Relaxed structures: MgAg2GeS4

Films of MgAg2GeS4 with (100) faces were cut to different thicknesses. Each has the bulk's composition, and bare surfaces. The in-plane lattice was held at the bulk's, and all atoms relaxed.

MgAg2GeS4 (I-4), relaxed in HSE06:
{"group": "I-4", "cell": {"a": 5.773, "c": 10.846}, "sites": [["Ag", "2a", 0, 0, 0], ["Ag", "2d", 0, 0.5, 0.75], ["Ge", "2c", 0, 0.5, 0.25], ["Mg", "2b", 0, 0, 0.5], ["S", "8g", 0.2148, 0.2695, 0.3684]]}

MgAg2GeS4 (I-4), relaxed in r2SCAN+rVV10:
{"group": "I-4", "cell": {"a": 5.727, "c": 10.76}, "sites": [["Ag", "2a", 0, 0, 0], ["Ag", "2d", 0, 0.5, 0.75], ["Ge", "2c", 0, 0.5, 0.25], ["Mg", "2b", 0, 0, 0.5], ["S", "8g", 0.2181, 0.2684, 0.3687]]}

The (100) surface of MgAg2GeS4 (I-4), 5.6 Å film, relaxed in HSE06:
16
Lattice="5.7727 0 0 0 10.8477 0 0 0 18.4475" pbc="T T F"
S 3.64 8.097 6.897
S 0.6 10.105 7.32
Ag 3.049 5.81 7.707
Ag 5.538 1.527 7.929
Ge 5.328 8.378 8.249
S 4.316 3.699 8.278
Mg 2.722 9.906 8.456
S 0.837 6.718 8.945
S 2.049 1.294 9.502
Mg 0.164 4.482 9.991
Ge 3.331 2.954 10.198
S 4.343 9.122 10.17
Ag 3.121 6.951 10.519
Ag 5.61 0.386 10.741
S 2.286 4.681 11.128
S 5.019 2.673 11.551

The (100) surface of MgAg2GeS4 (I-4), 5.6 Å film, relaxed in PBEsol:
16
Lattice="5.6487 0 0 0 10.9151 0 0 0 18.4475" pbc="T T F"
S 3.526 8.09 6.912
S 0.536 10.214 7.314
Ag 3.043 5.844 7.796
Ag 5.344 1.511 8.003
S 4.223 3.725 8.251
Ge 5.221 8.422 8.262
Mg 2.677 9.996 8.446
S 0.877 6.772 9.001
S 1.948 1.315 9.447
Mg 0.147 4.539 10.001
Ge 3.252 2.965 10.186
S 4.25 9.183 10.197
Ag 3.129 6.968 10.445
Ag 5.43 0.387 10.651
S 2.288 4.757 11.134
S 4.947 2.633 11.536

The (100) surface of MgAg2GeS4 (I-4), 5.6 Å film, relaxed in r2SCAN:
16
Lattice="5.7534 0 0 0 10.8123 0 0 0 18.4475" pbc="T T F"
S 3.605 8.062 6.879
S 0.581 10.087 7.292
Ag 3.046 5.796 7.767
Ag 5.441 1.48 7.958
Ge 5.296 8.35 8.227
S 4.309 3.692 8.286
Mg 2.702 9.888 8.445
S 0.837 6.707 8.949
S 2.04 1.301 9.499
Mg 0.175 4.482 10.003
Ge 3.334 2.944 10.22
S 4.321 9.098 10.161
Ag 3.19 6.886 10.489
Ag 5.584 0.39 10.681
S 2.296 4.681 11.156
S 5.025 2.656 11.569

The (100) surface of MgAg2GeS4 (I-4), 5.6 Å film, relaxed in r2SCAN+rVV10:
16
Lattice="5.7265 0 0 0 10.7585 0 0 0 18.4475" pbc="T T F"
S 3.577 8.014 6.871
S 0.57 10.042 7.271
Ag 3.008 5.762 7.784
Ag 5.383 1.463 7.956
Ge 5.267 8.309 8.218
S 4.29 3.681 8.295
Mg 2.684 9.841 8.434
S 0.837 6.681 8.965
S 2.026 1.301 9.483
Mg 0.18 4.462 10.013
Ge 3.323 2.929 10.23
S 4.3 9.06 10.152
Ag 3.207 6.842 10.491
Ag 5.582 0.383 10.663
S 2.293 4.663 11.177
S 5.012 2.635 11.576

The (100) surface of MgAg2GeS4 (I-4), 8.5 Å film, relaxed in HSE06:
24
Lattice="5.7727 0 0 0 10.8477 0 0 0 21.2719" pbc="T T F"
S 4.779 6.707 6.181
S 1.095 9.543 6.393
Ge 5.724 8.074 7.534
Ag 2.956 6.249 7.583
Mg 2.608 10.19 8.003
Ag 5.735 2.652 8.644
S 4.506 9.322 9.05
S 1.191 6.871 9.057
S 1.815 1.337 9.249
S 4.055 4.131 9.357
Ag 0 0.023 10.636
Ge 2.886 2.741 10.636
Mg 0 5.473 10.636
Ag 2.886 8.057 10.636
S 1.718 4.131 11.915
S 3.958 1.337 12.023
S 4.581 6.871 12.215
S 1.267 9.322 12.222
Ag 0.037 2.652 12.628
Mg 3.165 10.19 13.269
Ag 2.817 6.249 13.689
Ge 0.048 8.074 13.738
S 4.677 9.543 14.879
S 0.994 6.707 15.091

The (100) surface of MgAg2GeS4 (I-4), 8.5 Å film, relaxed in PBEsol:
24
Lattice="5.6487 0 0 0 10.9151 0 0 0 21.2719" pbc="T T F"
S 4.665 6.68 6.278
S 1.106 9.538 6.397
Ge 5.61 8.11 7.577
Ag 2.992 6.249 7.815
Mg 2.465 10.134 8.164
Ag 5.571 2.661 8.837
S 4.474 9.431 9.134
S 1.775 1.351 9.225
S 1.21 6.961 9.155
S 3.926 4.215 9.28
Ag 0 0.181 10.636
Ge 2.824 2.788 10.636
Mg 0 5.476 10.636
Ag 2.824 8.25 10.636
S 3.874 1.351 12.047
S 1.723 4.215 11.992
S 4.438 6.961 12.117
S 1.175 9.431 12.138
Ag 0.077 2.661 12.435
Mg 3.183 10.134 13.108
Ag 2.656 6.249 13.457
Ge 0.038 8.11 13.695
S 4.542 9.538 14.875
S 0.984 6.68 14.994

The (100) surface of MgAg2GeS4 (I-4), 8.5 Å film, relaxed in r2SCAN:
24
Lattice="5.7534 0 0 0 10.8123 0 0 0 21.2719" pbc="T T F"
S 4.769 6.659 6.213
S 1.123 9.485 6.367
Ge 5.73 8.045 7.536
Ag 3.011 6.22 7.694
Mg 2.62 10.145 7.989
Ag 5.692 2.599 8.758
S 1.206 6.863 9.091
S 4.522 9.318 9.058
S 1.834 1.323 9.228
S 4.032 4.139 9.334
Ag 0 0.094 10.636
Ge 2.877 2.743 10.636
Mg 0 5.453 10.636
Ag 2.877 8.084 10.636
S 1.721 4.139 11.938
S 3.92 1.323 12.043
S 4.548 6.863 12.181
S 1.232 9.318 12.214
Ag 0.061 2.599 12.514
Mg 3.134 10.145 13.282
Ag 2.742 6.22 13.577
Ge 0.024 8.045 13.736
S 4.631 9.485 14.905
S 0.985 6.659 15.059

The (100) surface of MgAg2GeS4 (I-4), 8.5 Å film, relaxed in r2SCAN+rVV10:
24
Lattice="5.7265 0 0 0 10.7585 0 0 0 21.2719" pbc="T T F"
S 4.753 6.606 6.229
S 1.112 9.441 6.363
Ge 5.708 8.002 7.545
Ag 3.009 6.177 7.725
Mg 2.62 10.095 7.974
Ag 5.662 2.581 8.77
S 1.205 6.835 9.106
S 4.508 9.278 9.065
S 1.831 1.31 9.226
S 4.008 4.128 9.328
Ag 0 0.114 10.636
Ge 2.863 2.731 10.636
Mg 0 5.421 10.636
Ag 2.863 8.063 10.636
S 1.718 4.128 11.944
S 3.895 1.31 12.046
S 4.522 6.835 12.166
S 1.218 9.278 12.207
Ag 0.065 2.581 12.502
Mg 3.107 10.095 13.298
Ag 2.717 6.177 13.547
Ge 0.019 8.002 13.726
S 4.614 9.441 14.909
S 0.973 6.606 15.043

The (100) surface of MgAg2GeS4 (I-4), 11.3 Å film, relaxed in HSE06:
32
Lattice="5.7727 0 0 0 10.8477 0 0 0 24.0962" pbc="T T F"
S 4.779 6.709 6.151
S 1.151 9.512 6.347
Ge 5.74 8.08 7.485
Ag 2.962 6.25 7.567
Mg 2.627 10.248 7.961
Ag 5.728 2.674 8.717
S 1.178 6.871 9.035
S 4.534 9.349 8.989
S 1.853 1.365 9.226
S 3.994 4.152 9.347
Ag 2.903 8.073 10.491
Mg 5.749 5.432 10.561
Ag 0.079 10.845 10.555
Ge 2.916 2.727 10.68
S 4.177 1.4 11.934
S 1.477 3.942 11.861
S 4.482 6.824 12.162
S 1.409 9.366 12.235
Ge 5.744 8.151 13.416
Mg 2.91 0.008 13.535
Ag 2.807 5.421 13.541
Ag 5.756 2.65 13.605
S 4.666 9.576 14.749
S 1.033 6.789 14.87
S 1.708 1.447 15.062
S 4.125 3.926 15.107
Ag 2.931 8.098 15.379
Mg 0.259 4.824 16.136
Ag 5.697 0.826 16.529
Ge 2.919 2.656 16.611
S 1.735 4.089 17.749
S 3.88 1.285 17.945

The (100) surface of MgAg2GeS4 (I-4), 11.3 Å film, relaxed in PBEsol:
32
Lattice="5.6487 0 0 0 10.9151 0 0 0 24.0962" pbc="T T F"
S 4.65 6.67 6.274
S 1.186 9.496 6.387
Ge 5.625 8.104 7.538
Ag 2.996 6.264 7.844
Mg 2.45 10.193 8.195
Ag 5.563 2.692 8.912
S 4.497 9.439 9.081
S 1.831 1.428 9.231
S 1.176 6.951 9.16
S 3.865 4.217 9.347
Ag 0.127 0.094 10.525
Ag 2.905 8.166 10.5
Mg 5.619 5.444 10.6
Ge 2.858 2.77 10.751
S 4.16 1.395 11.947
S 1.433 3.997 11.974
S 4.313 6.853 12.149
S 1.392 9.455 12.123
Ge 5.615 8.228 13.345
Mg 2.854 10.901 13.496
Ag 5.568 2.709 13.596
Ag 2.698 5.552 13.571
S 4.608 9.675 14.75
S 1.648 1.494 14.937
S 0.994 6.885 14.865
S 3.976 3.981 15.015
Ag 2.91 8.149 15.185
Mg 0.374 4.735 15.901
Ag 5.477 0.807 16.253
Ge 2.848 2.647 16.558
S 1.639 4.038 17.709
S 3.823 1.212 17.823

The (100) surface of MgAg2GeS4 (I-4), 11.3 Å film, relaxed in r2SCAN:
32
Lattice="5.7534 0 0 0 10.8123 0 0 0 24.0962" pbc="T T F"
S 4.757 6.665 6.176
S 1.202 9.437 6.318
Ge 5.748 8.045 7.476
Ag 3.013 6.233 7.682
Mg 2.629 10.215 7.958
Ag 5.684 2.626 8.829
S 4.561 9.36 8.975
S 1.175 6.85 9.067
S 1.865 1.355 9.234
S 3.965 4.152 9.346
Ag 2.936 8.067 10.431
Ag 0.086 0.032 10.577
Mg 5.726 5.404 10.575
Ge 2.903 2.727 10.703
S 1.453 3.923 11.897
S 4.184 1.407 11.956
S 4.446 6.813 12.14
S 1.424 9.329 12.199
Ge 5.727 8.133 13.393
Ag 2.791 5.438 13.52
Mg 2.904 10.81 13.521
Ag 5.694 2.661 13.665
S 4.665 9.559 14.75
S 1.012 6.761 14.862
S 1.701 1.443 15.029
S 4.069 3.953 15.121
Ag 2.946 8.033 15.267
Mg 0.248 4.809 16.138
Ag 5.618 0.827 16.415
Ge 2.882 2.639 16.62
S 1.675 4.031 17.778
S 3.873 1.259 17.92

The (100) surface of MgAg2GeS4 (I-4), 11.3 Å film, relaxed in r2SCAN+rVV10:
32
Lattice="5.7265 0 0 0 10.7585 0 0 0 24.0962" pbc="T T F"
S 4.741 6.603 6.206
S 1.212 9.374 6.31
Ge 0.005 8 7.486
Ag 3.011 6.198 7.731
Mg 2.621 10.165 7.956
Ag 5.646 2.604 8.85
S 4.56 9.337 8.974
S 1.173 6.831 9.097
S 1.861 1.346 9.238
S 3.935 4.141 9.351
Ag 2.953 8.044 10.424
Ag 0.1 0.04 10.599
Mg 5.697 5.373 10.58
Ge 2.887 2.715 10.713
S 1.432 3.898 11.908
S 4.172 1.399 11.961
S 4.417 6.778 12.136
S 1.431 9.278 12.188
Ge 5.702 8.094 13.383
Ag 2.763 5.419 13.497
Mg 2.893 10.752 13.516
Ag 5.637 2.665 13.673
S 4.654 9.521 14.746
S 1.002 6.725 14.859
S 1.69 1.451 14.999
S 4.03 3.958 15.122
Ag 2.944 7.984 15.246
Mg 0.242 4.785 16.14
Ag 5.579 0.819 16.366
Ge 2.858 2.621 16.61
S 1.652 3.995 17.786
S 3.849 1.223 17.891

The (100) surface of MgAg2GeS4 (I-4), 14.1 Å film, relaxed in HSE06:
40
Lattice="5.7727 0 0 0 10.8477 0 0 0 26.9206" pbc="T T F"
S 4.805 6.673 6.143
S 1.102 9.539 6.324
Ag 2.959 6.254 7.534
Ge 5.733 8.076 7.47
Mg 2.61 10.222 7.927
Ag 5.737 2.681 8.661
S 1.207 6.91 9.021
S 4.497 9.315 8.974
S 1.859 1.366 9.169
S 4.008 4.158 9.305
Ag 0.044 0.02 10.461
Mg 5.758 5.462 10.52
Ge 2.919 2.728 10.62
Ag 2.883 8.102 10.589
S 1.499 3.956 11.804
S 4.159 1.401 11.897
S 4.53 6.824 12.152
S 1.316 9.43 12.211
Ag 0 2.67 13.46
Ag 2.886 5.37 13.46
Ge 0 8.131 13.46
Mg 2.886 10.819 13.46
S 4.456 9.43 14.709
S 1.242 6.824 14.769
S 1.614 1.401 15.023
S 4.274 3.956 15.116
Ge 2.854 2.728 16.3
Ag 2.89 8.102 16.332
Mg 0.015 5.462 16.4
Ag 5.728 0.02 16.459
S 1.764 4.158 17.616
S 3.914 1.366 17.752
S 4.566 6.91 17.9
S 1.276 9.315 17.946
Ag 0.036 2.681 18.26
Mg 3.162 10.222 18.993
Ag 2.814 6.254 19.387
Ge 0.04 8.076 19.45
S 4.671 9.539 20.596
S 0.968 6.673 20.778

The (100) surface of MgAg2GeS4 (I-4), 14.1 Å film, relaxed in PBEsol:
40
Lattice="5.6487 0 0 0 10.9151 0 0 0 26.9206" pbc="T T F"
S 4.686 6.598 6.319
S 1.118 9.503 6.403
Ge 5.602 8.086 7.57
Ag 2.973 6.267 7.842
Mg 2.399 10.133 8.224
Ag 5.582 2.722 8.871
S 4.45 9.401 9.112
S 1.841 1.436 9.162
S 1.21 7.003 9.199
S 3.886 4.239 9.342
Ag 0.108 0.127 10.426
Mg 5.623 5.492 10.617
Ge 2.865 2.761 10.697
Ag 2.862 8.241 10.665
S 4.129 1.371 11.915
S 1.446 3.974 11.928
S 4.36 6.893 12.19
S 1.272 9.538 12.158
Ag 0 2.619 13.46
Ag 2.824 5.395 13.46
Ge 0 8.214 13.46
Mg 2.824 10.881 13.46
S 1.288 6.893 14.731
S 4.376 9.538 14.762
S 1.519 1.371 15.005
S 4.202 3.974 14.993
Ge 2.784 2.761 16.223
Mg 0.025 5.492 16.304
Ag 2.787 8.241 16.256
Ag 5.54 0.127 16.494
S 1.762 4.239 17.579
S 4.439 7.003 17.722
S 3.808 1.436 17.759
S 1.199 9.401 17.809
Ag 0.067 2.722 18.049
Mg 3.25 10.133 18.696
Ag 2.675 6.267 19.079
Ge 0.046 8.086 19.351
S 4.53 9.503 20.517
S 0.963 6.598 20.602

The (100) surface of MgAg2GeS4 (I-4), 14.1 Å film, relaxed in r2SCAN:
40
Lattice="5.7534 0 0 0 10.8123 0 0 0 26.9206" pbc="T T F"
S 4.79 6.608 6.184
S 1.122 9.468 6.31
Ge 5.731 8.031 7.481
Ag 2.999 6.228 7.648
Mg 2.609 10.18 7.927
Ag 5.7 2.655 8.757
S 4.502 9.296 8.985
S 1.211 6.892 9.069
S 1.874 1.369 9.151
S 3.985 4.168 9.31
Ag 0.061 0.064 10.436
Ge 2.911 2.725 10.635
Mg 5.729 5.449 10.55
Ag 2.892 8.103 10.592
S 1.482 3.939 11.83
S 4.155 1.384 11.901
S 4.492 6.815 12.164
S 1.305 9.42 12.19
Ag 0 2.634 13.46
Ag 2.877 5.34 13.46
Ge 0 8.122 13.46
Mg 2.877 10.777 13.46
S 4.449 9.42 14.73
S 1.261 6.815 14.756
S 1.598 1.384 15.019
S 4.272 3.939 15.09
Ge 2.842 2.725 16.286
Ag 2.862 8.103 16.329
Mg 0.024 5.449 16.37
Ag 5.693 0.064 16.484
S 1.769 4.168 17.61
S 3.88 1.369 17.769
S 4.543 6.892 17.852
S 1.251 9.296 17.935
Ag 0.053 2.655 18.163
Mg 3.144 10.18 18.994
Ag 2.755 6.228 19.273
Ge 0.022 8.031 19.439
S 4.631 9.468 20.61
S 0.963 6.608 20.737

The (100) surface of MgAg2GeS4 (I-4), 14.1 Å film, relaxed in r2SCAN+rVV10:
40
Lattice="5.7265 0 0 0 10.7585 0 0 0 26.9206" pbc="T T F"
S 4.778 6.546 6.217
S 1.109 9.423 6.321
Ge 5.706 7.986 7.503
Ag 2.991 6.187 7.687
Mg 2.596 10.122 7.938
Ag 5.669 2.647 8.777
S 4.485 9.253 9.006
S 1.211 6.87 9.1
S 1.873 1.367 9.152
S 3.957 4.162 9.319
Ag 0.071 0.077 10.439
Ge 2.898 2.714 10.646
Mg 5.699 5.424 10.562
Ag 2.886 8.076 10.617
S 1.466 3.917 11.842
S 4.141 1.37 11.904
S 4.462 6.777 12.173
S 1.296 9.381 12.188
Ag 0 2.61 13.46
Ag 2.863 5.296 13.46
Ge 0 8.082 13.46
Mg 2.863 10.724 13.46
S 1.264 6.777 14.747
S 4.431 9.381 14.732
S 1.585 1.37 15.016
S 4.261 3.917 15.079
Ge 2.828 2.714 16.275
Ag 2.841 8.076 16.304
Mg 0.027 5.424 16.359
Ag 5.655 0.077 16.481
S 1.769 4.162 17.601
S 3.854 1.367 17.769
S 4.515 6.87 17.821
S 1.242 9.253 17.915
Ag 0.057 2.647 18.143
Mg 3.13 10.122 18.982
Ag 2.735 6.187 19.233
Ge 0.02 7.986 19.418
S 4.618 9.423 20.6
S 0.948 6.546 20.704
